Relaxed point defects in Zn4V2O9 (P21)

Each is one defect in a periodic cell, named by the atoms that it adds and removes. Nearby atoms may have rearranged, and its site needn't be the most stable one. Unless it was free, the lattice is the bulk crystal's, which may come from another functional.

In in place of one V atom (InO72V15Zn32, charge +1, atomic moments summing to 0.9 μB), loosely relaxed in r2SCAN:
120
Lattice="-4.9791 0 -9.1552 9.668 -8.1349 -0.0451 -9.668 -8.1349 0.0451" pbc="T T T"
V -3.621 -14.911 -8.986
V -9.641 -6.701 -8.922
V 0.042 -6.71 -8.924
O -1.818 -3.058 -8.762
O -6.655 -12.384 -8.671
O -6.549 -4.392 -8.705
O -1.932 -11.365 -8.643
O -5.207 -6.668 -8.51
Zn -3.521 -2.155 -8.485
Zn -3.477 -10.164 -8.431
O -5.254 -14.71 -8.192
O -8.799 -10.672 -8.167
O 0.809 -10.708 -8.061
O -9.533 -5.25 -8.085
O 0.108 -5.221 -8.141
O -6.367 -9.57 -7.989
O -6.207 -1.686 -7.997
O -2.571 -6.258 -7.862
O -2.569 -14.427 -7.708
O -9.924 -7.935 -7.741
O -0.361 -7.871 -7.716
Zn -2.068 -4.46 -7.296
Zn 3.992 -8.208 -7.222
Zn -5.487 -12.913 -7.128
Zn -2.249 -12.6 -7.063
Zn -5.381 -4.925 -7.104
O -3.912 -3.585 -7.08
O -4.032 -11.736 -7.037
Zn -5.468 -8.091 -7.041
O -3.679 -8.973 -6.856
Zn -8.605 -9.158 -6.83
Zn 0.853 -9.178 -6.796
Zn 1.064 -4.055 -6.85
Zn 0.984 -12.224 -6.748
Zn -2.056 -7.865 -6.606
Zn -11.447 -7.797 -6.47
O -3.974 -0.525 -6.312
O 2.323 -7.947 -6.235
O -7.277 -7.884 -6.104
O 2.575 -5.17 -6.135
O -7.113 -5.033 -6.042
O -4.874 -6.51 -5.909
O -0.775 -4.057 -5.865
O -0.858 -12.072 -5.811
O -10.53 -9.405 -5.764
O -8.032 -10.659 -5.566
Zn -4.046 -10.423 -5.576
O -0.865 -9.182 -5.596
Zn -4.106 -2.382 -5.552
O 1.413 -10.644 -5.458
V 2.232 -6.575 -5.155
V -7.425 -6.471 -5.076
O -4.05 -13.332 -5.011
O -2.324 -6.684 -5
O -2.149 -14.978 -4.922
V -1.004 -10.667 -4.761
V -1.027 -2.654 -4.843
In 5.578 -7.382 -4.66
O 3.986 -10.61 -4.542
O -8.994 -6.365 -4.536
O 0.717 -6.425 -4.493
O -5.577 -10.416 -4.44
V -3.972 -6.595 -4.444
O -2.657 -2.724 -4.277
O -2.651 -10.719 -4.232
V -7.187 -10.582 -4.054
V 2.401 -10.628 -4.037
O 3.498 -6.735 -3.97
O -4.266 -12.993 -3.699
O -6.404 -6.561 -3.671
Zn -0.981 -6.481 -3.615
O -4.118 -5.137 -3.605
Zn -0.942 -14.627 -3.518
O -0.023 -2.539 -3.457
O -4.141 -7.993 -3.385
O -0.109 -10.66 -3.296
O 2.339 -3.942 -3.175
O 2.149 -9.148 -3.119
O 2.239 -12.029 -2.975
O -7.518 -9.179 -3.018
O 5.472 -8.488 -3.013
Zn -2.899 -11.919 -2.618
Zn -2.984 -3.831 -2.602
Zn 3.705 -5.156 -2.463
Zn -5.972 -8.124 -2.417
Zn -5.951 -5.076 -2.357
O -1.318 -4.951 -2.4
O -1.341 -13.095 -2.305
Zn 3.687 -8.308 -2.263
Zn 0.503 -4.152 -2.306
O -1.039 -7.796 -2.18
Zn 0.456 -12.236 -2.1
Zn 0.413 -9.047 -2.094
O -0.935 -15.915 -2.007
Zn -9.215 -9.095 -2.023
Zn -2.865 -8.515 -1.998
Zn 6.946 -8.534 -1.862
O -4.612 -12.073 -1.47
O -2.438 -10.329 -1.408
O -4.658 -3.898 -1.435
O -2.42 -2.298 -1.359
O 1.362 -5.645 -1.32
O 1.188 -13.822 -1.09
O -5.096 -9.369 -1.146
O 3.915 -6.627 -1.146
O -5.909 -6.627 -1.009
O 4.329 -9.443 -0.802
Zn -1.475 -6.135 -0.821
O 0.27 -2.703 -0.848
Zn -1.468 -14.204 -0.685
O 0.194 -10.725 -0.697
O -3.167 -7.075 -0.557
O 1.613 -8.385 -0.529
O 6.597 -7.139 -0.36
V -4.98 -10.828 -0.321
V 4.59 -10.946 -0.176
O -8.199 -8.468 -0.173
V -1.354 -2.789 -0.104
V -1.46 -10.744 -0.037
V 1.405 -6.742 -0.045

In in place of one V atom (InO72V15Zn32, charge +4), loosely relaxed in r2SCAN:
120
Lattice="-4.9791 0 -9.1552 9.668 -8.1349 -0.0451 -9.668 -8.1349 0.0451" pbc="T T T"
O -1.901 -10.958 -9.068
V -6.428 -10.736 -9.13
V -3.568 -6.654 -9.138
V -3.637 -14.837 -8.883
V -9.661 -6.762 -8.939
V 0.037 -6.728 -8.81
O -6.59 -12.399 -8.655
O -1.798 -3.078 -8.746
Zn -3.437 -9.874 -8.584
O -6.59 -4.338 -8.639
O -5.205 -6.697 -8.485
O 0.697 -10.683 -8.267
Zn -3.468 -2.149 -8.327
O -9.647 -5.238 -8.156
O -5.256 -14.775 -8.106
O -8.794 -10.704 -8.143
O 3.15 -9.69 -7.975
O 0.106 -5.28 -7.963
Zn -1.829 -12.518 -7.919
O -6.328 -9.638 -7.875
O -10.042 -7.972 -7.769
O -2.527 -6.321 -7.797
O -0.315 -8.049 -7.696
O -2.578 -14.381 -7.507
Zn -2.056 -4.49 -7.218
Zn -5.56 -12.975 -7.072
Zn 1.219 -9.166 -7.002
Zn 4.173 -8.295 -7.005
Zn -5.516 -8.109 -6.98
Zn -5.419 -4.971 -7.047
O -3.91 -3.765 -7.007
Zn 0.999 -12.233 -6.921
O -3.668 -9.016 -6.885
O -3.904 -12.073 -6.774
Zn -8.693 -9.164 -6.783
O -3.729 -0.923 -6.763
Zn 1.042 -4.063 -6.712
Zn -11.672 -8.098 -6.587
Zn -2.011 -7.868 -6.565
O -1.011 -12.162 -6.058
O -7.368 -7.852 -6.133
O 2.517 -7.99 -6.026
O 2.586 -5.173 -5.982
O -7.171 -5.008 -6.031
O -4.947 -6.582 -5.851
O -0.821 -3.955 -5.775
Zn -4.021 -10.416 -5.592
O -10.457 -9.292 -5.607
O -8.043 -10.648 -5.51
O 1.106 -10.65 -5.54
Zn -4.09 -2.506 -5.538
In -2.849 -13.189 -5.38
O -1.19 -9.216 -5.35
V -7.533 -6.46 -5.092
O -2.367 -6.653 -4.99
V 2.112 -6.586 -5.044
O 0.459 -6.528 -4.885
O -2.183 -15.155 -4.785
V -0.932 -10.756 -4.832
O 3.848 -10.554 -4.76
O -9.154 -6.324 -4.656
V -1.048 -2.569 -4.739
O -5.522 -10.419 -4.432
V -3.991 -6.598 -4.425
O -2.661 -11.283 -4.309
O 5.206 -6.968 -4.31
V 2.3 -10.662 -4.165
O -2.702 -2.607 -4.191
V -7.145 -10.561 -4.034
O 6.412 -7.605 -3.963
O -4.344 -13.687 -3.891
O -6.574 -6.577 -3.661
Zn -0.966 -6.458 -3.624
O -4.182 -5.116 -3.597
O 2.833 -6.643 -3.485
O -4.166 -7.976 -3.352
Zn -0.739 -14.756 -3.332
O -0.219 -10.722 -3.287
O -0.088 -2.509 -3.325
O 2.05 -9.282 -3.156
O 2.204 -12.042 -3.088
O 2.334 -3.858 -3.096
O -7.531 -9.161 -3.024
Zn -2.912 -3.885 -2.641
Zn -5.957 -5.075 -2.458
Zn -2.855 -11.951 -2.432
Zn -5.999 -8.135 -2.401
Zn 3.717 -5.108 -2.435
O -1.27 -4.961 -2.364
O -1.305 -13.165 -2.279
O -1.068 -7.766 -2.182
Zn 0.511 -4.059 -2.203
Zn 0.309 -9.065 -2.14
Zn 3.266 -8.095 -2.137
Zn 0.464 -12.207 -2.042
Zn -2.893 -8.497 -1.961
O -1.011 -15.993 -1.911
Zn -9.186 -9.094 -1.944
Zn 6.843 -8.556 -1.67
O -4.576 -12.072 -1.518
O 4.845 -9.16 -1.479
O -4.678 -3.824 -1.501
O -2.399 -10.297 -1.362
O -2.408 -2.341 -1.352
O -5.074 -9.368 -1.111
O -5.858 -6.592 -1.057
O 1.396 -5.419 -1.092
O 3.955 -6.554 -1.026
O 1.238 -13.632 -0.892
Zn -1.47 -6.131 -0.795
O 0.211 -10.657 -0.669
O 1.706 -8.247 -0.701
O 0.257 -2.585 -0.655
Zn -1.466 -14.219 -0.604
V 4.699 -10.63 -0.534
O -3.141 -7.107 -0.469
V -4.971 -10.839 -0.303
O -8.12 -8.269 -0.296
O 6.589 -7.107 -0.295
V -1.39 -2.726 -0.013

In in place of one V atom (InO72V15Zn32, charge +3, atomic moments summing to 0.9 μB), loosely relaxed in r2SCAN:
120
Lattice="-4.9791 0 -9.1552 9.668 -8.1349 -0.0451 -9.668 -8.1349 0.0451" pbc="T T T"
V -6.376 -10.749 -9.142
V -3.556 -6.631 -9.138
V -3.646 -14.89 -9.031
O -1.915 -11.006 -8.998
V -9.673 -6.741 -8.926
V 0.046 -6.739 -8.817
O -6.569 -12.411 -8.692
O -6.597 -4.332 -8.655
O -1.808 -3.069 -8.727
Zn -3.412 -9.835 -8.631
O -5.197 -6.686 -8.51
Zn -3.46 -2.08 -8.359
O -5.257 -14.799 -8.191
O 0.716 -10.682 -8.248
O -8.801 -10.686 -8.124
O -9.665 -5.228 -8.131
O 3.158 -9.689 -7.971
O 0.163 -5.289 -7.988
O -6.278 -9.671 -7.865
O -2.574 -14.401 -7.764
Zn -1.912 -12.54 -7.796
O -10.037 -7.962 -7.771
O -2.531 -6.297 -7.782
O -0.31 -8.032 -7.676
Zn -2.101 -4.461 -7.197
Zn -5.548 -13.045 -7.139
Zn 1.219 -9.159 -6.993
Zn 4.177 -8.274 -7.047
Zn -5.517 -8.092 -7.007
Zn -5.432 -4.929 -7.047
O -3.931 -3.714 -7.017
Zn 0.972 -12.223 -6.893
O -3.663 -9.022 -6.908
Zn -8.706 -9.141 -6.774
O -3.72 -0.871 -6.778
O -3.905 -12.165 -6.691
Zn 1.049 -4.058 -6.725
Zn -2.015 -7.849 -6.554
Zn -11.676 -7.978 -6.533
O -7.365 -7.841 -6.142
O -1.005 -12.087 -6.039
O 2.533 -7.967 -6.035
O 2.607 -5.16 -5.988
O -7.174 -4.987 -6.03
O -4.922 -6.56 -5.901
O -0.813 -3.976 -5.791
Zn -4.025 -10.418 -5.628
O -10.48 -9.316 -5.637
Zn -4.069 -2.425 -5.556
O -8.061 -10.646 -5.515
O 1.125 -10.618 -5.529
O -1.202 -9.198 -5.345
In -2.929 -13.196 -5.181
O -1.958 -14.92 -5.074
V 2.101 -6.569 -5.055
V -7.444 -6.453 -5.07
O -2.399 -6.659 -4.976
O 0.443 -6.517 -4.916
V -0.967 -10.745 -4.827
O 3.869 -10.521 -4.769
V -1.039 -2.581 -4.758
O -5.526 -10.443 -4.47
V -4.034 -6.602 -4.418
O -8.962 -6.316 -4.421
O -2.7 -11.249 -4.27
V 2.323 -10.646 -4.172
O -2.69 -2.635 -4.212
V -7.144 -10.558 -4.051
O 5.159 -7.161 -3.895
O -6.363 -6.58 -3.708
O -4.291 -13.839 -3.578
O 6.228 -7.887 -3.622
Zn -0.981 -6.452 -3.638
O -4.146 -5.115 -3.591
Zn -0.909 -14.854 -3.477
O 2.773 -6.616 -3.478
O -4.136 -8.008 -3.357
O -0.217 -10.734 -3.29
O -0.08 -2.492 -3.338
O 2.055 -9.269 -3.157
O 2.24 -12.032 -3.108
O -7.509 -9.138 -3.072
O 2.329 -3.837 -3.085
Zn -2.914 -3.872 -2.638
Zn -2.862 -11.95 -2.37
Zn -5.977 -8.143 -2.398
Zn -5.949 -5.069 -2.434
Zn 3.688 -5.096 -2.401
O -1.265 -4.952 -2.375
O -1.351 -13.183 -2.346
Zn 0.307 -9.076 -2.171
O -1.055 -7.758 -2.186
Zn 0.502 -4.037 -2.199
Zn 0.442 -12.268 -2.149
Zn 3.253 -8.082 -2.133
Zn -9.182 -9.082 -1.991
O -1.003 -15.993 -1.939
Zn -2.88 -8.48 -1.944
Zn 6.809 -8.553 -1.735
O -4.595 -12.049 -1.49
O -4.675 -3.828 -1.49
O 4.754 -9.187 -1.391
O -2.427 -2.32 -1.362
O -2.382 -10.282 -1.34
O 1.194 -13.725 -1.079
O -5.074 -9.356 -1.094
O -5.853 -6.596 -1.07
O 1.402 -5.387 -1.085
O 3.916 -6.551 -1.002
Zn -1.474 -6.115 -0.802
Zn -1.449 -14.273 -0.701
O 0.245 -10.676 -0.697
O 1.692 -8.228 -0.706
O 0.234 -2.587 -0.664
V 4.672 -10.663 -0.486
O -3.145 -7.081 -0.463
O -8.098 -8.365 -0.36
V -4.979 -10.821 -0.276
O 6.579 -7.129 -0.331
V -1.408 -2.713 -0.022

Bi in place of one V atom (BiO72V15Zn32), loosely relaxed in r2SCAN:
120
Lattice="-4.9791 0 -9.1552 9.668 -8.1349 -0.0451 -9.668 -8.1349 0.0451" pbc="T T T"
V -3.603 -6.759 -9.144
V 0.007 -6.737 -8.913
V -9.616 -6.766 -8.788
O -1.861 -11.201 -8.669
O -1.835 -3.112 -8.746
O -6.629 -12.403 -8.614
O -6.633 -4.317 -8.61
O -5.249 -14.748 -8.436
Zn -3.514 -10.189 -8.401
O -5.248 -6.673 -8.447
Zn -3.51 -2.131 -8.418
O 0.836 -10.651 -8.172
O -8.823 -10.684 -8.107
O 3.386 -9.663 -8.019
O -9.405 -5.311 -7.993
O 0.096 -5.293 -8.049
O -6.358 -9.616 -7.934
O -0.404 -7.982 -7.786
O -2.583 -6.313 -7.806
O -9.916 -8.018 -7.657
O -2.277 -14.425 -7.6
Zn -2.103 -4.498 -7.249
Zn -5.408 -13.157 -7.059
Zn -2.146 -12.552 -7.125
Zn 4.214 -8.155 -7.055
Zn -5.404 -4.981 -7.077
O -3.977 -11.879 -6.996
Zn -5.47 -8.135 -6.99
O -3.929 -3.743 -7.019
O -3.628 -0.887 -6.863
Zn 1.065 -12.152 -6.788
Zn 0.944 -9.098 -6.844
O -3.691 -9.038 -6.813
Zn 1.044 -4.075 -6.811
Zn -8.611 -9.174 -6.734
Zn -2.073 -7.897 -6.571
Zn -11.665 -7.942 -6.418
O 2.369 -7.895 -6.18
O -7.271 -7.885 -6.071
O 2.555 -5.088 -6.067
O -7.099 -5.038 -5.989
O -0.827 -3.932 -5.867
O -4.841 -14.781 -5.819
O -0.799 -12.021 -5.837
O -4.9 -6.579 -5.834
O 1.483 -10.563 -5.576
Zn -4.06 -10.543 -5.58
O -0.875 -9.164 -5.579
Zn -4.028 -2.402 -5.614
O -8.094 -10.673 -5.512
O -10.487 -9.238 -5.504
V 2.205 -6.512 -5.112
O -2.333 -6.687 -4.964
V -7.43 -6.474 -5.044
O -2.29 -14.876 -4.856
V -1.027 -10.647 -4.769
V -1.042 -2.591 -4.765
O 4.078 -10.237 -4.637
O -9.031 -6.363 -4.583
O 0.605 -6.38 -4.65
V -3.944 -14.76 -4.36
O -5.562 -10.488 -4.432
V -3.972 -6.588 -4.391
O -2.665 -10.783 -4.217
V 2.483 -10.426 -4.162
O -2.679 -2.666 -4.212
V -7.182 -10.597 -4.044
O 3.203 -6.556 -3.7
O -4.14 -13.245 -3.608
O -6.457 -6.549 -3.603
Zn -0.964 -6.493 -3.577
O -4.148 -5.108 -3.6
Zn -0.892 -14.619 -3.509
O -0.067 -2.594 -3.354
O -0.109 -10.606 -3.323
O -4.138 -7.975 -3.311
O 5.537 -7.961 -3.279
O 2.347 -11.829 -3.184
O -7.537 -9.13 -3.169
O 2.094 -9.029 -3.164
O 2.31 -3.849 -3.023
Zn -2.947 -11.976 -2.598
Zn -2.995 -3.856 -2.57
Zn -5.97 -8.189 -2.431
Zn 3.662 -8.116 -2.413
Zn 3.739 -5.061 -2.427
O -1.323 -13.097 -2.308
Zn -6.122 -5.044 -2.292
O -1.352 -4.976 -2.34
Zn 0.434 -12.118 -2.19
Zn 0.468 -4.142 -2.174
O -0.987 -15.962 -2.113
Zn -9.272 -9.16 -2.081
Zn 0.417 -9.02 -2.075
O -1.061 -7.8 -2.144
Zn -2.877 -8.548 -1.925
Zn 6.849 -8.536 -1.942
O 1.595 -13.449 -1.464
O -4.595 -12.079 -1.391
O -2.434 -10.376 -1.374
O -4.703 -3.96 -1.384
O -2.462 -2.259 -1.377
O 4.492 -9.39 -1.155
O 1.298 -5.656 -1.249
O -5.086 -9.39 -1.127
O 3.85 -6.588 -1.076
O -5.884 -6.713 -0.936
Zn -1.513 -6.122 -0.758
Zn -1.54 -14.188 -0.694
O 0.194 -10.715 -0.685
O 0.181 -2.726 -0.716
O -8.017 -8.706 -0.564
O 1.586 -8.391 -0.488
O 6.529 -7.137 -0.457
O -3.154 -7.146 -0.445
V -4.998 -10.833 -0.261
V 4.626 -10.824 -0.295
Bi -8.012 -6.766 -0.058
V -1.456 -10.781 0.006
V -1.451 -2.702 -0.016

Bi in place of one V atom (BiO72V15Zn32, charge +2, atomic moments summing to 1.8 μB), loosely relaxed in r2SCAN:
120
Lattice="-4.9791 0 -9.1552 9.668 -8.1349 -0.0451 -9.668 -8.1349 0.0451" pbc="T T T"
V -3.571 -6.785 -9.152
V -6.312 -2.664 -9.128
Bi -13.016 -7.553 -8.903
V -9.643 -6.687 -8.864
V 0.01 -6.728 -8.869
O -1.837 -11.219 -8.76
O -6.463 -4.324 -8.722
O -1.892 -3.205 -8.688
O -6.637 -12.43 -8.633
O -5.232 -6.76 -8.457
O -5.25 -14.878 -8.389
Zn -3.493 -10.238 -8.398
O -8.887 -10.685 -8.088
O 0.852 -10.644 -8.13
O -9.428 -5.237 -8.058
Zn -3.59 -2.467 -8.072
O 0.059 -5.293 -7.96
O -6.408 -9.671 -7.912
O -0.386 -7.997 -7.775
O -2.596 -6.395 -7.776
O -6.204 -1.668 -7.78
O -2.328 -14.472 -7.667
O -9.899 -7.952 -7.712
Zn -2.153 -12.623 -7.248
Zn -5.428 -5.141 -7.183
Zn -1.93 -4.648 -7.245
O -3.502 -0.714 -7.243
Zn -5.328 -13.276 -7.122
O -3.975 -11.91 -7.02
Zn -5.463 -8.225 -6.997
Zn 4.148 -8.209 -6.936
O -3.896 -3.969 -6.869
Zn 1.019 -12.165 -6.76
Zn -8.627 -9.167 -6.786
O -3.697 -9.105 -6.816
Zn 0.924 -9.124 -6.77
Zn 1.126 -4.054 -6.798
Zn -2.088 -7.971 -6.592
Zn -11.48 -7.797 -6.35
O -7.261 -7.908 -6.093
O 2.334 -7.932 -6.107
O -7.085 -5.06 -6.067
O 2.625 -5.102 -6.08
O -0.863 -12.016 -5.871
O -4.867 -6.68 -5.824
O 4.826 -6.732 -5.796
O -0.819 -3.914 -5.822
Zn -4.125 -10.633 -5.581
O -0.886 -9.181 -5.584
O -8.068 -10.635 -5.47
O 1.476 -10.635 -5.492
O -10.462 -9.224 -5.51
V -7.457 -6.486 -5.115
V 2.216 -6.495 -5.099
Zn -4.199 -3.377 -5.093
O -2.306 -6.69 -4.976
O -2.276 -14.861 -4.795
V -1.08 -10.663 -4.784
V -1.058 -2.573 -4.766
O -9.088 -6.382 -4.732
O 0.609 -6.319 -4.689
O 4.047 -10.428 -4.54
O -5.579 -10.314 -4.381
V -3.927 -6.582 -4.42
V -3.937 -14.764 -4.307
O -2.703 -10.783 -4.214
V 2.444 -10.541 -4.063
O -2.669 -2.643 -4.14
V -7.192 -10.517 -3.985
O -4.155 -4.973 -3.761
O -6.484 -6.512 -3.669
O -4.161 -13.236 -3.578
O 3.149 -6.559 -3.638
Zn -0.915 -6.478 -3.586
Zn -0.859 -14.578 -3.503
O -0.064 -2.624 -3.357
O -0.133 -10.556 -3.339
O -4.11 -7.877 -3.255
O 5.514 -7.942 -3.228
O 2.132 -9.104 -3.133
O 2.272 -11.941 -2.986
O -7.595 -9.091 -2.978
O 2.346 -3.808 -3.028
Zn -2.974 -11.969 -2.565
Zn -5.95 -8.105 -2.454
Zn -2.856 -3.829 -2.469
Zn 3.647 -8.106 -2.362
Zn 3.741 -5.059 -2.408
Zn -5.878 -5.015 -2.399
O -1.293 -13.068 -2.289
O -1.285 -4.973 -2.343
Zn 0.376 -11.997 -2.195
Zn -9.41 -9.171 -2.215
O -1.029 -7.779 -2.154
O -8.52 -6.326 -2.155
O -1.029 -15.941 -2.092
Zn 0.436 -9.003 -2.073
Zn 0.525 -4.1 -2.137
Zn -2.831 -8.529 -1.91
Zn 6.773 -8.512 -1.856
O -4.635 -12.033 -1.369
O -2.468 -10.36 -1.361
O -4.558 -3.897 -1.426
O 1.196 -13.591 -1.27
O -2.346 -2.184 -1.299
O 1.311 -5.592 -1.177
O 4.599 -9.358 -1.125
O -5.314 -9.362 -1.035
O -5.86 -6.567 -1.043
O 3.835 -6.578 -1.019
Zn -1.472 -6.153 -0.779
O 0.187 -10.705 -0.673
O 0.326 -2.49 -0.669
Zn -1.476 -14.214 -0.641
O 1.633 -8.4 -0.536
O -3.167 -7.091 -0.498
O 6.529 -7.084 -0.423
V 4.686 -10.813 -0.288
V -5.09 -10.826 -0.224
V -1.477 -10.804 0.005

Bi in place of one V atom (BiO72V15Zn32, charge -2), loosely relaxed in r2SCAN:
120
Lattice="-4.9791 0 -9.1552 9.668 -8.1349 -0.0451 -9.668 -8.1349 0.0451" pbc="T T T"
V -6.54 -10.751 -9.113
V -3.604 -6.755 -9.127
V -6.351 -2.698 -9.138
V -0.066 -6.771 -8.88
V -9.636 -6.762 -8.751
O -1.848 -3.128 -8.726
O -6.636 -12.358 -8.589
O -1.849 -11.153 -8.643
O -6.591 -4.313 -8.571
Zn -3.317 -1.834 -8.646
Zn -3.544 -10.238 -8.396
O -5.244 -6.697 -8.417
O -5.47 -14.808 -8.27
O -8.781 -10.784 -8.167
O 0.812 -10.626 -8.124
O 3.339 -9.655 -7.999
O -9.26 -5.326 -7.979
O 0.079 -5.343 -8.003
O -6.492 -9.548 -7.895
O -0.492 -8.027 -7.765
O -2.601 -6.323 -7.767
O -2.055 -14.419 -7.711
O -9.863 -8.11 -7.664
Zn -2.12 -12.605 -7.161
Zn -2.21 -4.472 -7.217
Zn -5.449 -13.22 -7.072
O -3.97 -11.952 -7.016
Zn -5.454 -8.151 -6.951
Zn 4.181 -8.198 -6.964
Zn -5.423 -5.019 -6.998
O -3.548 -0.848 -7.004
Zn -8.434 -9.188 -6.91
O -3.988 -3.793 -6.914
Zn 1.11 -12.149 -6.773
O -3.7 -9.093 -6.801
Zn 0.892 -9.099 -6.809
Zn 0.949 -4.095 -6.761
Zn -11.63 -7.869 -6.516
Zn -2.106 -7.934 -6.524
O 2.192 -7.794 -6.147
O -7.251 -7.891 -6.03
O 2.536 -5.006 -6.003
O -0.782 -12.022 -5.851
O -7.114 -5.09 -5.946
O -0.917 -3.86 -5.879
O 4.773 -6.667 -5.794
O -4.881 -6.621 -5.784
Zn -3.978 -2.32 -5.707
Zn -4.026 -10.636 -5.586
O 1.537 -10.571 -5.587
O -8.249 -10.639 -5.549
O -0.855 -9.19 -5.511
O -10.665 -9.159 -5.377
O 4.112 -9.544 -5.148
V 2.12 -6.433 -5.077
V -7.446 -6.51 -4.985
O -2.308 -14.804 -4.884
O -2.353 -6.803 -4.886
V -1.003 -10.699 -4.74
V -1.124 -2.54 -4.728
O -5.626 -10.565 -4.6
O 0.524 -6.216 -4.61
O -9.05 -6.39 -4.509
V 2.74 -10.236 -4.373
V -3.944 -14.73 -4.348
V -3.999 -6.695 -4.31
O -2.649 -10.844 -4.207
O -2.777 -2.682 -4.173
V -7.229 -10.616 -4.139
O 3.238 -11.643 -3.666
O -4.214 -13.201 -3.635
O -6.456 -6.591 -3.571
O 3.093 -6.564 -3.649
Zn -0.945 -14.673 -3.498
Zn -0.995 -6.523 -3.508
O -7.544 -9.132 -3.351
O -4.083 -5.247 -3.445
O -0.061 -10.734 -3.306
O -4.212 -8.093 -3.282
O -0.15 -2.561 -3.308
O 5.535 -7.892 -3.234
O 2.147 -9.119 -3.127
O 2.26 -3.814 -3.031
Zn -2.985 -12.034 -2.58
Zn -2.971 -3.868 -2.529
Zn 3.643 -8.099 -2.383
Zn 3.658 -5.067 -2.436
Zn -6.02 -4.977 -2.338
O -1.344 -5 -2.272
O -1.404 -13.188 -2.224
Zn -6.15 -8.202 -2.23
Zn 0.449 -4.109 -2.154
O -1.048 -15.996 -2.089
Zn 0.283 -12.172 -2.058
Zn -9.233 -9.107 -2.103
Zn 0.443 -9.084 -2.089
O -1.059 -7.881 -2.138
Zn -2.916 -8.56 -1.891
Zn 6.779 -8.597 -1.901
O 1.857 -12.994 -1.61
O -4.642 -12.164 -1.385
O -2.483 -10.424 -1.399
O -4.617 -3.907 -1.311
O -2.399 -2.28 -1.336
O 4.573 -9.345 -1.158
O 1.28 -5.618 -1.204
O -5.079 -9.466 -1.128
O -5.743 -6.615 -0.976
O 3.774 -6.583 -1.038
O -7.785 -8.588 -0.857
Zn -1.559 -6.123 -0.68
O 0.255 -2.675 -0.674
Zn -1.554 -14.359 -0.636
O 0.097 -10.64 -0.63
O 1.588 -8.378 -0.49
O -3.146 -7.206 -0.403
O 6.431 -7.187 -0.441
V -5.009 -10.903 -0.267
V 4.64 -10.782 -0.265
Bi 1.566 -14.673 -0.21

Bi in place of one V atom (BiO72V15Zn32, charge -1, atomic moments summing to 0.9 μB), loosely relaxed in r2SCAN:
120
Lattice="-4.9791 0 -9.1552 9.668 -8.1349 -0.0451 -9.668 -8.1349 0.0451" pbc="T T T"
V -6.554 -10.751 -9.096
V -3.609 -6.764 -9.121
V -0.054 -6.772 -8.882
V -9.614 -6.769 -8.772
O -1.852 -11.148 -8.665
O -1.849 -3.132 -8.737
O -6.646 -12.376 -8.6
O -6.6 -4.305 -8.581
Zn -3.389 -1.939 -8.563
O -5.338 -14.763 -8.359
Zn -3.539 -10.209 -8.396
O -5.249 -6.697 -8.412
O -8.792 -10.764 -8.154
O 0.823 -10.634 -8.14
O 3.362 -9.632 -8.023
O -9.316 -5.333 -7.973
O 0.08 -5.337 -8.017
O -6.491 -9.561 -7.873
O -0.483 -8.028 -7.767
O -2.597 -6.325 -7.774
O -2.163 -14.413 -7.688
O -9.874 -8.074 -7.657
Zn -2.126 -12.574 -7.162
Zn -2.191 -4.482 -7.228
Zn -5.425 -13.181 -7.071
O -3.966 -11.912 -7.01
Zn -5.424 -5.006 -7.018
O -3.979 -3.766 -6.969
O -3.557 -0.861 -6.964
Zn -8.471 -9.185 -6.864
Zn 4.206 -8.225 -6.939
Zn -5.465 -8.148 -6.938
Zn 1.097 -12.149 -6.781
O -3.701 -9.071 -6.793
Zn 0.912 -9.094 -6.823
Zn 0.96 -4.094 -6.766
Zn -11.634 -7.887 -6.493
Zn -2.092 -7.933 -6.525
O 2.249 -7.803 -6.195
O -7.264 -7.886 -6.012
O -7.115 -5.076 -5.962
O 2.549 -5.015 -6.032
O -0.79 -12.014 -5.857
O -0.902 -3.876 -5.883
O -4.887 -14.794 -5.796
O -4.89 -6.601 -5.783
Zn -3.983 -2.356 -5.674
Zn -4.023 -10.603 -5.569
O 1.509 -10.566 -5.584
O -8.216 -10.647 -5.531
O -0.844 -9.18 -5.5
O -10.612 -9.176 -5.402
O 4.092 -9.645 -5.081
V 2.152 -6.448 -5.107
V -7.457 -6.488 -4.991
O -2.309 -14.813 -4.895
O -2.343 -6.778 -4.898
V -0.983 -10.691 -4.737
V -1.103 -2.553 -4.738
O 0.554 -6.259 -4.642
O -5.61 -10.535 -4.549
O -9.061 -6.361 -4.526
V -3.952 -14.727 -4.37
V 2.682 -10.271 -4.33
V -3.985 -6.669 -4.327
O -2.631 -10.822 -4.201
O -2.753 -2.682 -4.178
V -7.218 -10.615 -4.11
O -4.205 -13.2 -3.656
O 3.133 -6.566 -3.684
O 3.064 -11.686 -3.551
O -6.486 -6.575 -3.559
Zn -0.95 -14.67 -3.506
Zn -0.965 -6.52 -3.529
O -4.099 -5.214 -3.477
O -0.038 -10.738 -3.297
O -7.551 -9.148 -3.27
O -4.203 -8.063 -3.283
O 5.545 -7.889 -3.252
O -0.135 -2.58 -3.319
O 2.131 -9.085 -3.136
O 2.27 -3.84 -3.044
Zn -2.998 -12.008 -2.592
Zn -2.964 -3.873 -2.533
Zn 3.655 -8.103 -2.4
Zn 3.677 -5.075 -2.439
Zn -6.094 -8.201 -2.296
Zn -6.023 -5.008 -2.313
O -1.336 -5.005 -2.288
O -1.425 -13.178 -2.246
Zn 0.46 -4.126 -2.16
O -1.04 -15.983 -2.087
Zn -9.259 -9.124 -2.096
Zn 0.442 -9.08 -2.082
O -1.046 -7.863 -2.14
Zn 0.232 -12.159 -2.015
Zn -2.886 -8.552 -1.921
Zn 6.781 -8.583 -1.902
O 1.78 -13.078 -1.537
O -4.644 -12.13 -1.403
O -2.488 -10.403 -1.383
O -2.407 -2.278 -1.352
O -4.627 -3.926 -1.315
O 4.589 -9.352 -1.177
O 1.288 -5.635 -1.207
O -5.103 -9.435 -1.108
O 3.808 -6.588 -1.059
O -5.783 -6.634 -0.968
O -7.85 -8.607 -0.764
Zn -1.527 -6.132 -0.699
O 0.241 -2.684 -0.698
Zn -1.573 -14.316 -0.647
O 0.086 -10.646 -0.617
O 1.589 -8.39 -0.48
O -3.14 -7.187 -0.423
O 6.461 -7.193 -0.414
V -5.014 -10.883 -0.268
V 4.645 -10.785 -0.278
Bi 1.606 -14.74 -0.199
V -1.388 -2.694 0.005
